Relaxed structures: amorphous SiO2/HfO2 with an oxide layer of 75% In and 25% Po

Each slab has the added oxide between SiO2 below and HfO2 above. Learned potentials melted, quenched and relaxed it. DFT then relaxed only its middle, for up to 12 steps.

A slab (Hf24In6O109Po2Si24), relaxed in r2SCAN:
165
Lattice="10.5 0 0 0 10.5 0 0 0 29" pbc="T T F"
O 8.038 7.598 5.216
O 9.515 9.741 5.239
O 1.297 8.131 5.301
O 1.614 5.299 5.419
O 1.598 0.231 5.466
O 8.597 4.931 5.601
O 2.584 2.646 5.715
O 6.602 9.758 5.695
Si 8.099 9.102 5.846
Si 0.568 9.525 5.799
Si 1.216 6.733 6.142
O 4.185 0.449 6.177
O 0.085 3.268 6.214
Si 1.607 3.85 6.223
Si 8.619 6.443 6.18
Si 2.69 1.112 6.298
O 10.165 6.702 6.582
Si 9.147 3.828 6.677
O 7.977 2.748 6.843
Si 5.559 10.349 6.835
O 0.426 9.484 7.425
O 2.138 6.81 7.477
O 8.351 9.051 7.458
O 6.371 1.012 7.582
O 7.773 6.522 7.553
O 2.039 4.202 7.742
O 2.243 1.185 7.868
O 9.152 0.88 8.043
Si 7.746 1.691 8.039
O 5.19 9.317 8.067
O 9.245 4.48 8.185
Si 9.56 9.828 8.213
Si 2.451 5.575 8.49
Si 8.066 5.465 8.733
O 4.051 5.562 8.735
O 6.657 4.666 8.812
Si 1.944 1.073 9.433
O 7.614 2.115 9.62
Si 5.342 9.911 9.635
O 4.692 0.899 9.706
Si 5.269 4.921 9.662
O 1.499 5.66 9.787
O 9.705 9.36 9.758
O 0.407 1.129 9.927
O 8.479 6.412 9.962
O 2.592 2.369 10.108
O 2.468 10.155 10.106
O 4.918 3.451 10.226
O 6.84 10.244 10.324
Si 4.111 2.138 10.597
O 4.791 8.781 10.628
Si 10.196 10.486 10.819
Si 7.503 1.124 10.907
O 5.548 5.78 10.973
O 2.122 7.75 11.146
Si 1.39 6.33 11.233
Si 8.825 6.213 11.527
Si 2.231 9.307 11.467
O 8.939 0.659 11.557
O 8.587 4.616 11.728
In 5.989 7.574 11.703
O 10.388 6.557 11.784
O 0.711 9.858 11.937
O 3.987 1.704 12.123
O 6.912 1.961 12.194
O 2.175 5.369 12.262
O 7.874 7.179 12.423
O 3.14 9.469 12.787
Hf 7.806 3.582 13.129
O 4.942 7.506 13.613
In 4.996 2.097 13.738
O 6.034 4.089 13.796
Si 2.218 4.825 13.769
O 5.484 10.178 13.778
Si 4.304 9.043 13.87
O 3.522 3.889 13.969
O 0.818 4.177 14.153
O 9.149 2.744 14.364
O 8.783 5.2 14.393
Hf 4.817 5.404 14.714
O 2.708 6.09 14.733
Po 0.241 10.467 14.772
Si 9.888 4.104 14.909
O 8.837 9.994 14.949
O 3.567 9.097 15.294
In 6.878 10.454 15.379
O 5.895 1.758 15.574
Po 8.064 7.13 15.574
O 6.494 5.896 15.882
O 0.467 1.476 16.021
O 0.631 8.862 16.017
In 2.458 7.631 16.116
O 6.567 8.556 16.121
O 10.137 4.441 16.443
O 4.416 4.635 16.456
O 9.045 6.922 17.358
O 4.051 7.333 17.566
O 6.997 0.08 17.724
In 5.638 1.802 17.683
O 4.455 0.023 17.823
O 1.749 3.629 17.91
O 6.669 3.637 17.943
Hf 5.571 5.366 17.877
O 1.396 6.934 17.856
O 1.81 0.076 17.962
Hf 0.64 1.812 18
Hf 5.529 8.838 18.078
Hf 0.271 5.117 18.182
O 6.566 7.063 18.198
In 0.334 9.001 18.185
O 9.737 0.444 18.425
O 9.771 3.149 18.716
O 4.194 2.104 19.209
O 4.098 5.289 19.29
Hf 3.14 0.118 19.396
Hf 2.911 7.116 19.396
Hf 8.117 7.058 19.422
Hf 8.099 10.492 19.424
Hf 2.937 3.624 19.512
Hf 8.02 3.671 19.488
O 9.315 5.443 19.514
O 9.263 8.692 19.472
O 4.141 8.771 19.645
O 1.686 1.837 19.901
O 7.186 1.817 19.903
O 1.591 5.343 19.917
O 6.82 5.306 19.943
O 1.644 8.766 19.887
O 6.783 8.928 19.857
O 2.796 0.085 21.563
O 8.047 0.084 21.567
O 2.794 3.584 21.565
O 8.046 3.584 21.569
O 2.797 7.084 21.562
O 8.048 7.083 21.567
O 0.268 0.084 21.756
O 5.519 0.084 21.76
O 0.267 3.585 21.76
O 5.516 3.582 21.759
O 0.268 7.085 21.759
O 5.521 7.083 21.759
Hf 1.382 1.835 22.046
Hf 1.382 5.336 22.046
Hf 6.633 5.332 22.05
Hf 1.384 8.834 22.044
Hf 6.635 8.834 22.049
Hf 6.634 1.834 22.052
Hf 4.047 0.082 23.149
Hf 4.045 3.582 23.15
Hf 4.047 7.083 23.146
Hf 9.299 0.083 23.15
Hf 9.297 3.583 23.153
Hf 9.297 7.084 23.152
O 2.751 1.836 23.521
O 8.003 1.836 23.527
O 2.75 5.338 23.52
O 8.001 5.335 23.526
O 2.752 8.837 23.519
O 8.002 8.836 23.524
O 5.193 1.833 23.576
O 10.445 1.832 23.573
O 5.191 5.332 23.572
O 10.444 5.334 23.574
O 5.193 8.832 23.572
O 10.445 8.834 23.572

A slab (Hf24In6O109Po2Si24), relaxed in r2SCAN:
165
Lattice="10.5 0 0 0 10.5 0 0 0 29" pbc="T T F"
O 3.55 8.438 5.135
O 6.117 7.909 5.196
O 0.806 8.001 5.329
O 8.722 7.001 5.367
O 2.307 5.9 5.576
O 5.354 0.035 5.794
O 6.654 5.325 5.837
Si 2.321 7.546 5.757
Si 4.986 8.916 5.821
Si 7.18 6.887 5.927
O 6.625 2.439 6.199
Si 10.06 7.42 6.233
Si 6.469 0.862 6.719
O 7.717 10.283 6.663
O 0.992 3.598 6.77
Si 6.401 3.985 6.78
Si 1.484 5.181 6.824
O 0.138 6.085 6.994
O 4.889 4.062 7.349
O 9.618 8.591 7.285
O 7.299 7.582 7.413
O 2.421 7.739 7.372
O 4.834 8.659 7.428
Si 8.091 9.01 7.65
O 7.447 4.266 7.979
Si 1.266 2.675 8.105
O 2.571 5.163 8.05
O 0.709 1.144 8.217
Si 3.432 8.661 8.222
O 2.777 10.134 8.214
O 6.251 1.048 8.344
O 2.889 2.609 8.296
Si 3.678 4.028 8.416
Si 1.486 0.005 9.115
O 7.633 9.425 9.132
O 0.605 3.712 9.272
Si 7.644 4.673 9.521
O 0.735 9.118 9.505
O 3.756 8.008 9.64
Si 6.749 0.186 9.658
O 9.059 5.377 9.742
O 4.232 4.101 9.914
Si 0.09 5.014 10.144
O 6.405 5.527 10.139
O 0.686 6.533 10.063
O 7.731 3.315 10.368
O 1.924 0.665 10.498
O 5.421 10.392 10.519
O 7.833 0.835 10.679
Si 0.714 8.023 10.722
Si 5.095 4.981 10.95
Si 3.631 7.652 11.205
Si 8.335 2.199 11.316
O 4.102 6.135 11.47
O 9.907 2.166 11.611
O 2.099 7.989 11.591
O 0.32 4.577 11.705
O 10.084 8.551 11.78
Si 2.114 0.846 12.082
O 4.581 8.537 12.132
Si 4.977 10.107 12.077
O 5.55 4.066 12.199
O 1.898 2.431 12.352
O 3.626 0.444 12.453
Si 0.433 3.133 12.472
O 7.683 2.506 12.793
O 0.993 0.017 12.932
O 6.136 10.345 13.099
Si 10.386 9.323 13.226
Si 6.601 3.678 13.367
O 7.373 4.939 13.941
O 0.117 3.292 14.025
O 9.068 9.911 14.041
O 0.6 8.236 14.162
In 7.312 0.901 14.285
O 5.919 2.635 14.408
Po 0.277 6.289 14.986
O 3.148 1.573 15.448
O 2.949 4.46 15.53
O 9.02 6.976 15.579
In 1.343 2.859 15.661
In 4.508 3.11 15.831
In 7.221 5.916 15.757
In 8.401 9.155 16.073
O 7.325 0.46 16.234
O 6.699 7.903 16.172
Po 2.707 10.133 16.198
O 0.882 0.805 16.394
O 0.364 4.573 16.449
O 1.221 7.346 16.414
O 5.856 4.56 16.459
In 3.116 6.226 16.559
O 4.045 8.041 16.64
O 4.066 10.469 17.704
Hf 5.682 7.801 17.95
O 9.547 9.307 17.865
O 4.565 2.699 17.996
O 7.093 6.112 18.147
O 9.83 2.624 18.205
O 1.823 2.671 18.157
O 4.55 6.005 18.201
O 1.738 9.584 18.161
O 7.052 2.629 18.304
O 9.85 6.154 18.296
Hf 0.486 0.973 18.435
O 1.922 6.036 18.375
O 6.668 9.578 18.373
Hf 5.844 0.968 18.454
Hf 0.448 4.392 18.539
Hf 5.83 4.37 18.542
Hf 0.49 7.802 18.519
O 4.287 8.089 19.584
Hf 8.453 2.582 19.744
Hf 3.173 2.673 19.701
Hf 8.269 9.509 19.713
Hf 3.172 9.741 19.71
O 9.502 0.706 19.795
Hf 3.268 6.182 19.823
Hf 8.397 6.161 19.76
O 4.381 0.923 19.951
O 4.327 4.339 19.993
O 9.519 4.355 19.999
O 9.583 7.942 20.014
O 1.767 0.905 20.104
O 7.03 0.873 20.171
O 1.785 4.32 20.205
O 7.046 4.424 20.196
O 7.04 7.796 20.18
O 1.794 7.898 20.169
O 2.927 9.619 21.846
O 2.924 2.629 21.852
O 8.173 2.626 21.851
O 2.925 6.118 21.851
O 8.173 6.123 21.85
O 8.179 9.621 21.85
O 0.394 2.622 22.042
O 5.644 2.623 22.045
O 0.395 6.12 22.042
O 5.645 6.121 22.047
O 0.399 9.622 22.049
O 5.65 9.62 22.039
Hf 1.511 0.873 22.331
Hf 6.762 0.873 22.327
Hf 1.514 4.372 22.333
Hf 6.763 4.372 22.333
Hf 1.514 7.87 22.329
Hf 6.765 7.871 22.333
Hf 4.176 2.621 23.438
Hf 9.425 2.622 23.436
Hf 4.176 6.119 23.439
Hf 9.427 6.121 23.436
Hf 4.179 9.619 23.431
Hf 9.426 9.62 23.438
O 2.879 0.874 23.802
O 8.127 0.875 23.804
O 2.88 4.379 23.812
O 8.131 4.379 23.809
O 2.883 7.872 23.801
O 8.133 7.873 23.808
O 0.07 0.873 23.86
O 5.321 0.868 23.852
O 0.074 4.369 23.859
O 5.324 4.368 23.863
O 0.076 7.869 23.859
O 5.326 7.873 23.859

A slab (Hf24In6O109Po2Si24), relaxed in r2SCAN:
165
Lattice="10.5 0 0 0 10.5 0 0 0 29" pbc="T T F"
O 10.174 3.996 5.141
O 0.719 6.55 5.209
O 10.313 9.225 5.302
O 7.575 3.194 5.443
O 9.475 1.37 5.533
O 2.319 4.42 5.52
O 6.128 1.006 5.619
Si 9.132 2.937 5.85
O 4.923 3.544 5.794
Si 0.816 5 5.774
Si 0.765 8.012 5.913
O 2.261 8.677 5.973
Si 6.217 2.586 6.12
O 4.152 6.164 6.062
Si 10.264 0.127 6.186
O 5.412 8.695 6.196
Si 3.755 4.588 6.293
O 3.888 0.28 6.373
O 1.303 0.606 6.402
Si 5.433 10.312 6.514
Si 2.505 10.096 6.775
Si 4.936 7.294 6.939
O 0.504 5.069 7.372
O 6.242 6.45 7.386
O 9.269 3.171 7.454
O 0.287 7.834 7.457
O 9.679 10.195 7.649
O 6.409 2.52 7.746
O 8.171 8.088 7.807
O 3.454 4.271 7.856
O 6.099 10.469 7.996
Si 9.75 4.507 8.239
O 4.032 7.667 8.243
Si 9.619 8.668 8.207
O 8.523 5.543 8.365
Si 7.463 6.754 8.378
O 2.544 9.824 8.367
Si 6.594 1.3 8.807
Si 3.209 8.618 9.229
Si 3.149 3.893 9.384
O 2.876 2.262 9.53
O 7.835 1.818 9.771
O 10.027 4.331 9.78
O 6.734 6.919 9.8
O 9.889 8.54 9.793
O 1.892 4.771 9.883
O 2.004 7.896 10.008
O 5.605 0.897 10.098
O 4.22 9.175 10.366
O 4.296 4.241 10.526
O 1.101 10.336 10.56
Si 0.766 8.741 10.66
O 0.47 2.493 10.849
Si 0.745 4.157 10.9
Si 5.452 10.025 10.952
O 6.781 9.074 11.171
Po 2.079 1.452 11.261
Si 6.938 7.409 11.309
Si 8.1 2.149 11.378
O 8.271 3.762 11.718
O 8.276 6.588 11.79
O 9.208 1.096 11.893
O 2.158 3.666 12.065
Si 3.715 4.121 12.056
O 0.008 5.054 12.113
O 0.534 8.298 12.174
Si 8.887 5.155 12.328
O 5.771 7.001 12.319
O 4.913 0.099 12.405
O 6.829 1.839 12.356
O 4.436 2.828 12.754
O 3.827 5.45 12.916
Si 5.408 1.564 12.984
In 9.407 10.194 13.273
Si 4.866 6.499 13.569
In 1.851 8.349 13.755
O 8.665 5.26 13.975
O 7.515 9.277 14.017
O 4.052 7.808 14.121
O 1.802 10.4 14.052
O 5.426 1.304 14.586
O 5.8 5.738 14.64
O 10.165 8.8 14.576
O 1.712 6.645 14.918
Po 5.729 9.501 15.01
O 9.652 0.734 15.137
O 0.414 3.529 15.145
In 0.027 5.535 15.063
O 7.034 3.513 15.701
Hf 7.485 5.555 15.767
Hf 1.065 0.034 15.928
In 9.055 2.575 15.853
In 5.055 2.957 15.876
O 3.366 4.038 15.942
Hf 8.675 8.824 15.902
O 6.706 7.797 16.049
O 9.148 6.873 16.148
O 7.076 10.39 16.328
O 2.313 1.457 16.419
O 2.13 8.858 16.514
Hf 1.712 3.3 16.713
O 9.043 4.463 16.777
Hf 2.458 6.954 16.843
O 0.947 5.563 17.303
O 9.908 9.512 17.333
O 4.384 6.334 17.364
O 10.439 2.105 17.466
O 4.976 1.784 17.616
O 4.898 9.216 17.685
O 7.485 6.048 18
Hf 6.025 7.431 18.066
Hf 6.302 0.351 18.172
Hf 9.589 5.581 18.375
O 7.772 1.602 18.543
O 2.466 3.55 18.665
O 7.409 9.001 18.686
O 2.507 7.409 18.881
O 2.592 0.356 19.157
Hf 3.715 2.067 19.241
Hf 9.502 2.096 19.191
Hf 9.31 9.104 19.206
In 3.619 5.426 19.269
Hf 3.54 9.164 19.28
O 10.022 7.297 19.485
O 9.972 4.038 19.576
O 5.087 0.311 19.796
O 10.193 0.321 19.788
O 4.856 3.796 19.769
O 5.028 7.443 19.779
O 3.738 2.115 21.386
O 8.989 2.117 21.39
O 3.729 5.6 21.388
O 8.979 5.601 21.39
O 3.736 9.104 21.387
O 8.988 9.104 21.388
O 1.012 2.106 21.58
O 6.263 2.11 21.583
O 1.006 5.603 21.585
O 6.255 5.609 21.589
O 1.013 9.101 21.577
O 6.258 9.105 21.584
Hf 5.148 0.359 21.872
Hf 10.399 0.353 21.87
Hf 5.142 3.857 21.875
Hf 10.389 3.853 21.876
Hf 5.142 7.356 21.876
Hf 10.394 7.352 21.873
Hf 2.48 2.106 22.968
Hf 7.731 2.109 22.973
Hf 2.475 5.601 22.972
Hf 7.726 5.606 22.976
Hf 2.479 9.101 22.968
Hf 7.729 9.106 22.97
O 3.77 0.357 23.337
O 9.022 0.358 23.337
O 3.766 3.855 23.346
O 3.767 7.354 23.343
O 9.019 7.354 23.341
O 1.331 0.351 23.395
O 6.582 0.357 23.398
O 1.325 3.853 23.402
O 6.575 3.857 23.404
O 9.016 3.857 23.351
O 1.327 7.354 23.4
O 6.577 7.361 23.405

A slab (Hf24In6O109Po2Si24), relaxed in r2SCAN:
165
Lattice="10.5 0 0 0 10.5 0 0 0 29" pbc="T T F"
O 3.506 0.895 5.097
O 6.03 0.002 5.224
O 0.724 1.404 5.247
O 8.492 1.073 5.325
O 3.828 8.836 5.536
Si 4.524 10.298 5.76
Si 2.151 1.126 5.98
Si 9.848 1.529 6.104
O 1.508 7.546 6.097
Si 7.138 0.727 6.17
O 4.62 3.964 6.209
O 7.426 4.479 6.153
O 1.972 4.996 6.306
O 9.909 5.659 6.387
O 9.697 3.078 6.511
Si 2.565 8.672 6.58
O 6.497 2.115 6.74
O 1.912 10.171 6.702
Si 6.124 3.7 6.812
Si 0.924 6.165 6.771
O 2.488 2.455 6.876
Si 3.104 3.962 6.876
Si 8.919 4.444 6.859
O 4.598 0.019 7.398
O 9.974 0.565 7.417
O 7.571 10.186 7.353
O 3.237 8.404 8.055
Si 8.942 10.105 8.236
O 3.309 4.565 8.341
O 0.801 6.593 8.34
O 6.092 4.233 8.355
O 8.658 4.427 8.477
O 9.435 8.549 8.47
Si 4.135 9.627 8.683
Si 10.441 7.569 9.284
Si 7.288 4.557 9.388
O 3.212 0.064 9.515
O 5.237 8.859 9.592
O 8.996 0.378 9.682
O 3.296 2.659 9.931
Si 2.748 4.19 9.85
O 7.012 6.074 9.932
O 1.134 4.066 10.145
O 9.447 6.732 10.22
O 0.878 8.41 10.306
O 6.067 0.631 10.35
O 1.153 0.957 10.426
Si 2.729 1.257 10.413
O 7.291 3.619 10.706
Si 6.198 9.499 10.719
Si 10.065 0.861 10.815
Si 7.975 6.982 10.838
O 7.49 8.539 10.796
O 3.329 5.155 11.012
O 9.793 2.379 11.317
Si 0.466 3.536 11.58
Si 5.305 0.909 11.802
O 3.628 0.986 11.801
Si 0.538 8.799 11.85
O 10.045 10.091 11.868
Si 6.657 3.661 12.224
O 5.582 4.88 12.205
O 10.332 4.842 12.315
O 5.691 9.854 12.264
O 1.653 2.856 12.414
Si 4.112 5.495 12.413
O 8.195 6.533 12.386
O 5.818 2.245 12.476
O 4.066 7.132 12.609
O 1.923 9.267 12.587
O 0.097 7.497 12.702
Si 9.675 6.146 13.009
O 7.676 3.797 13.418
In 2.166 1.159 13.454
O 3.493 4.858 13.786
Po 2.898 8.164 14.027
O 3.792 9.912 14.16
O 0.527 0.621 14.434
O 9.569 6.072 14.608
O 3.441 1.876 14.912
O 6.196 6.116 14.946
Po 7.1 7.856 15.25
Hf 3.647 3.765 15.426
In 7.245 4.361 15.363
O 5.413 8.748 16.037
O 1.927 9.15 16.043
In 3.853 0.101 16.139
O 5.499 3.394 16.055
O 9.016 3.705 16.133
O 1.796 3.904 16.147
O 9.14 9.21 16.144
Hf 0.253 10.34 16.149
In 0.061 5.095 16.165
O 7.628 7.097 17.034
O 0.546 1.382 17.521
O 0.383 6.758 17.584
O 3.739 1.679 17.657
O 3.605 6.974 17.841
O 7.096 1.718 17.872
O 3.705 4.211 17.875
O 7.078 4.381 17.944
O 3.645 9.596 17.964
In 8.832 2.973 18.082
In 5.39 8.278 18.144
Hf 8.937 8.375 18.087
O 0.267 9.371 18.121
O 7.207 9.427 18.134
Hf 1.959 2.979 18.183
Hf 5.509 2.991 18.186
O 0.204 4.092 18.156
Hf 2 8.142 18.233
Hf 3.72 5.614 19.409
O 8.911 6.756 19.372
Hf 0.252 0.37 19.515
Hf 3.734 0.402 19.547
Hf 7.194 0.4 19.48
O 9.067 1.466 19.517
Hf 0.172 5.6 19.494
Hf 7.235 5.56 19.527
O 5.583 6.704 19.467
O 1.976 1.552 19.672
O 5.4 1.56 19.693
O 1.898 6.751 19.716
O 2.029 4.231 19.875
O 5.415 4.23 19.919
O 2.029 9.458 19.929
O 9.006 9.492 19.936
O 8.931 4.287 19.985
O 5.387 9.548 19.969
O 0.216 0.153 21.601
O 3.711 0.151 21.605
O 7.215 0.152 21.607
O 0.217 5.401 21.598
O 3.703 5.402 21.598
O 7.207 5.401 21.594
O 0.217 2.875 21.8
O 3.714 2.875 21.798
O 7.219 2.876 21.795
O 0.211 8.127 21.793
O 3.71 8.126 21.799
O 7.212 8.125 21.79
Hf 1.965 3.992 22.086
Hf 5.464 3.991 22.08
Hf 8.968 3.99 22.082
Hf 1.96 9.243 22.086
Hf 5.462 9.243 22.09
Hf 8.963 9.243 22.085
Hf 0.217 1.404 23.189
Hf 3.716 1.406 23.189
Hf 7.217 1.408 23.189
Hf 0.21 6.657 23.183
Hf 3.708 6.653 23.183
Hf 7.209 6.656 23.178
O 5.458 5.362 23.548
O 8.961 5.365 23.549
O 1.963 0.112 23.561
O 5.465 0.113 23.562
O 8.97 0.113 23.559
O 1.967 2.555 23.616
O 5.468 2.555 23.609
O 8.966 2.556 23.616
O 1.961 5.363 23.56
O 1.957 7.805 23.613
O 5.462 7.803 23.611
O 8.958 7.805 23.61

A slab (Hf24In6O109Po2Si24), relaxed in r2SCAN:
165
Lattice="10.5 0 0 0 10.5 0 0 0 29" pbc="T T F"
O 4.682 3.587 5.212
O 3.889 1.062 5.296
O 7.399 4.626 5.324
O 5.248 6.187 5.29
O 4.439 8.883 5.386
O 2.062 2.992 5.649
O 0.279 1.008 5.729
Si 5.783 4.693 5.707
Si 3.622 2.554 5.935
O 9.86 3.636 5.9
O 8.658 9.953 5.985
O 9.553 6.292 6.058
Si 5.192 7.603 6.084
Si 4.602 10.347 6.094
Si 0.587 2.57 6.221
Si 8.778 4.847 6.225
O 6.201 0.14 6.261
O 6.732 8.081 6.361
O 0.325 8.695 6.496
Si 10.162 10.208 6.526
Si 7.301 9.563 6.764
Si 10.303 7.266 7.15
O 5.727 4.439 7.3
O 4.367 7.405 7.455
O 3.867 2.398 7.555
O 4.069 10.345 7.639
O 0.714 2.523 7.837
O 8.222 4.952 7.771
O 1.017 6.368 7.766
O 10.142 0.188 8.08
O 9.318 7.638 8.394
O 7.586 9.566 8.366
Si 6.739 4.906 8.458
Si 4.22 1.172 8.581
Si 10.347 1.604 8.848
Si 4.479 6.776 8.928
O 9.007 2.433 9.092
O 5.935 6.102 9.113
O 5.631 1.312 9.268
O 3.125 5.948 9.266
Si 1.577 6.445 9.268
Si 8.479 8.633 9.357
O 1.48 8.026 9.635
O 7.018 3.895 9.745
O 3.129 1.051 9.774
O 4.659 7.976 10.024
O 0.627 1.585 10.271
O 0.564 5.714 10.318
O 9.643 9.262 10.341
Si 8.114 2.867 10.369
O 7.381 8.037 10.354
Si 5.938 1.04 10.843
O 7.546 1.339 10.779
Si 0.631 8.751 10.793
Si 1.988 0.95 10.895
Si 5.902 8.361 11.008
O 5.777 9.987 11.235
O 1.505 9.969 11.274
O 5.345 2.131 11.825
O 8.842 3.196 11.763
Si 0.539 6.059 11.924
O 0.518 7.736 12.068
O 2.496 1.463 12.34
O 5.883 7.594 12.398
O 1.891 5.493 12.496
Po 8.716 0.651 12.792
O 9.723 5.823 12.845
O 8.716 9.154 13.397
O 2.968 9.52 13.536
O 4.285 4.267 13.564
Si 2.893 0.649 13.707
Hf 5.566 2.85 13.711
In 9.301 3.948 13.726
O 6.987 0.866 13.789
In 6.928 8.119 14.038
O 0.887 3.725 14.234
O 4.323 1.175 14.258
Hf 2.652 5.051 14.262
In 10.013 7.646 14.311
O 9.577 1.595 14.369
O 7.301 3.769 14.356
O 3.339 6.925 14.435
Si 3.626 8.472 14.641
O 1.742 0.956 14.827
O 5.188 8.898 14.804
O 8.2 7.07 15.279
O 0.64 6.272 15.426
O 0.031 9.275 15.578
In 5.762 0.272 15.692
O 5.553 2.735 15.817
O 2.872 3.537 15.779
In 8.986 0.202 15.938
Hf 1.085 2.695 15.904
O 9.372 4.242 15.915
O 3.032 8.961 16.067
O 7.389 9.397 16.064
Hf 1.581 10.109 16.525
Hf 7.274 3.656 16.554
Si 10.35 5.421 16.562
O 7.904 1.729 16.898
O 10.461 1.242 17.122
O 2.503 1.404 17.203
O 6.678 5.823 17.246
Hf 4.102 2.886 17.328
Hf 7.729 7.631 17.299
O 0.938 4.517 17.4
O 5.188 0.728 17.587
O 9.456 6.282 17.643
O 3.857 4.899 17.749
O 9.139 9.034 18.21
O 5.873 3.465 18.277
O 8.356 3.678 18.32
O 1.594 9.415 18.422
O 6.347 8.52 18.489
Hf 9.143 1.854 18.714
Hf 5.692 5.291 18.978
O 2.968 3.008 19.165
Hf 2.378 4.872 19.209
Hf 5.873 10.305 19.221
In 2.242 1.053 19.289
Hf 9.416 4.94 19.424
O 10.43 3.166 19.537
Po 0.012 8.953 19.631
O 7.582 0.838 19.717
O 0.222 0.577 19.804
O 7.565 5.883 19.823
O 0.645 5.998 19.823
O 4.096 0.49 19.914
O 3.966 5.974 19.903
O 2.261 4.683 21.498
O 5.76 4.682 21.497
O 9.255 4.684 21.5
O 2.271 9.933 21.494
O 5.772 9.932 21.499
O 9.266 9.935 21.495
O 2.263 1.962 21.688
O 5.765 1.961 21.695
O 9.264 1.965 21.691
O 2.265 7.211 21.692
O 5.767 7.212 21.694
O 9.266 7.212 21.693
Hf 0.513 0.85 21.974
Hf 4.014 0.848 21.978
Hf 7.515 0.848 21.981
Hf 0.513 6.098 21.98
Hf 4.014 6.098 21.979
Hf 7.514 6.097 21.982
Hf 2.261 3.434 23.081
Hf 5.761 3.436 23.083
Hf 9.261 3.434 23.085
Hf 2.268 8.686 23.08
Hf 5.769 8.685 23.084
Hf 9.268 8.685 23.081
O 0.517 9.981 23.447
O 0.513 2.287 23.505
O 4.009 2.29 23.503
O 7.513 2.288 23.509
O 0.506 4.73 23.454
O 4.01 4.733 23.455
O 7.504 4.73 23.458
O 0.518 7.539 23.508
O 4.016 7.542 23.503
O 7.518 7.538 23.509
O 4.019 9.984 23.455
O 7.52 9.981 23.457

A slab (Hf24In6O109Po2Si24), relaxed in r2SCAN:
165
Lattice="10.5 0 0 0 10.5 0 0 0 29" pbc="T T F"
O 6.337 0.711 5.242
O 6.951 3.549 5.172
O 4.456 2.57 5.543
O 8.089 6.135 5.498
O 9.718 8.455 5.555
Si 6.037 2.273 5.684
O 7.079 8.586 5.724
O 1.895 8.942 5.706
O 0.237 0.528 5.849
Si 7.242 4.876 6.144
Si 8.378 7.651 6.09
Si 0.393 9.435 6.148
O 2.039 2.406 6.179
O 3.613 6.975 6.234
O 4.548 9.423 6.214
Si 6.135 9.835 6.163
O 5.799 5.492 6.538
Si 3.227 8.515 6.561
O 9.952 2.892 6.67
Si 0.662 1.818 6.755
Si 3.451 2.865 6.798
O 3.433 4.455 7.08
Si 4.321 5.8 7.104
O 6.229 2.314 7.281
O 8.01 4.345 7.489
O 8.595 7.397 7.677
O 6.647 10.227 7.661
O 0.296 9.447 7.761
Si 8.977 3.139 7.953
O 2.76 8.645 8.135
O 3.767 2.085 8.216
Si 6.831 1.205 8.282
O 0.946 1.65 8.366
O 8.358 1.677 8.384
O 4.397 6.359 8.601
Si 1.286 8.733 8.823
O 9.976 4.013 8.936
O 0.512 7.299 8.999
Si 9.371 7.609 9.075
O 2.136 4.877 9.367
O 6.009 1.651 9.604
Si 4.539 2.382 9.639
O 9.112 9.089 9.66
Si 3.654 5.402 9.767
O 4.592 4.01 9.865
Si 0.698 4.399 9.947
Si 0.697 1.533 10.009
O 8.63 6.667 10.139
O 1.625 9.022 10.347
O 9.82 0.876 10.53
O 0.869 2.99 10.69
O 1.922 0.83 10.767
Si 9.071 9.986 11.01
O 4.144 1.814 11.115
O 8.284 4.397 11.099
O 0.214 5.432 11.111
O 3.567 6.246 11.109
Si 9.144 5.748 11.341
In 3.243 8.254 11.318
O 4.973 9.313 11.293
O 7.496 10.319 11.303
Si 2.873 1.263 11.969
Po 6.748 3.501 12.041
Si 6.259 9.669 12.191
O 9.768 9.364 12.291
O 5.747 5.17 12.449
O 8.999 6.487 12.799
O 2.466 2.542 12.885
O 2.951 10.483 12.999
O 6.764 8.465 13.101
O 5.888 0.42 13.223
O 2.144 8.024 13.197
In 10.431 7.949 13.544
O 7.82 4.173 13.644
In 7.042 6.598 13.775
O 5.576 2.88 13.857
In 4.452 4.644 14.114
Si 2.411 9.377 14.108
Si 5.81 1.382 14.493
Hf 1.679 2.807 14.621
O 5.045 6.472 14.628
O 0.559 4.532 14.7
O 0.873 9.553 14.692
O 10.329 1.838 14.784
In 8.646 2.887 14.897
O 7.284 1.336 15.295
O 3.506 9.15 15.317
O 2.168 1.109 15.54
O 3.134 3.908 15.464
O 10.001 6.899 15.495
O 4.689 1.228 15.565
O 7.288 7.426 15.778
Si 10.395 5.359 15.894
In 5.23 7.892 16.068
Hf 0.261 0.421 16.207
O 9.021 9.826 16.194
O 9.036 4.418 16.267
Hf 3.558 0.196 16.845
Hf 8.753 7.948 17.082
O 5.543 9.875 17.07
Hf 7.555 0.435 17.282
O 0.786 5.413 17.282
O 1.599 9.909 17.276
O 1.095 2.466 17.411
O 6.224 5.246 17.485
O 6.917 2.425 17.733
Po 2.695 3.783 17.831
O 9.398 1.217 17.859
Hf 7.89 4.319 18.005
O 4.629 7.386 18.04
O 3.818 1.967 18.069
O 7.576 9.126 18.213
O 8.73 6.216 18.27
O 10.424 8.051 18.335
O 3.59 9.696 18.81
Hf 5.37 5.859 19.129
Hf 0.091 6.026 19.114
Hf 5.567 9.107 19.089
Hf 1.562 9.178 19.101
Hf 0.092 2.274 19.18
Hf 5.495 2.436 19.209
O 9.473 3.957 19.219
O 4.207 4.163 19.304
O 6.341 0.554 19.515
O 1.471 3.943 19.582
O 1.201 0.568 19.734
O 6.704 4.068 19.735
O 1.713 7.235 19.752
O 6.478 7.427 19.795
O 0.184 2.24 21.331
O 5.433 2.241 21.337
O 0.184 5.741 21.332
O 5.434 5.74 21.338
O 0.185 9.24 21.333
O 5.435 9.24 21.337
O 2.712 2.235 21.533
O 7.96 2.236 21.533
O 2.712 5.736 21.531
O 7.96 5.737 21.532
O 2.713 9.236 21.529
O 7.962 9.235 21.533
Hf 1.6 0.485 21.816
Hf 6.849 0.484 21.822
Hf 1.599 3.986 21.816
Hf 6.848 3.986 21.821
Hf 1.599 7.485 21.815
Hf 6.848 7.486 21.821
Hf 4.184 2.234 22.922
Hf 9.437 2.235 22.916
Hf 4.184 5.735 22.921
Hf 9.436 5.735 22.918
Hf 4.184 9.234 22.92
Hf 9.437 9.234 22.919
O 0.231 0.489 23.289
O 3.039 0.485 23.344
O 5.48 0.487 23.294
O 8.291 0.485 23.345
O 0.231 3.987 23.288
O 3.039 3.986 23.343
O 5.48 3.987 23.295
O 8.291 3.986 23.343
O 0.232 7.488 23.29
O 3.038 7.485 23.343
O 5.48 7.488 23.295
O 8.291 7.485 23.346
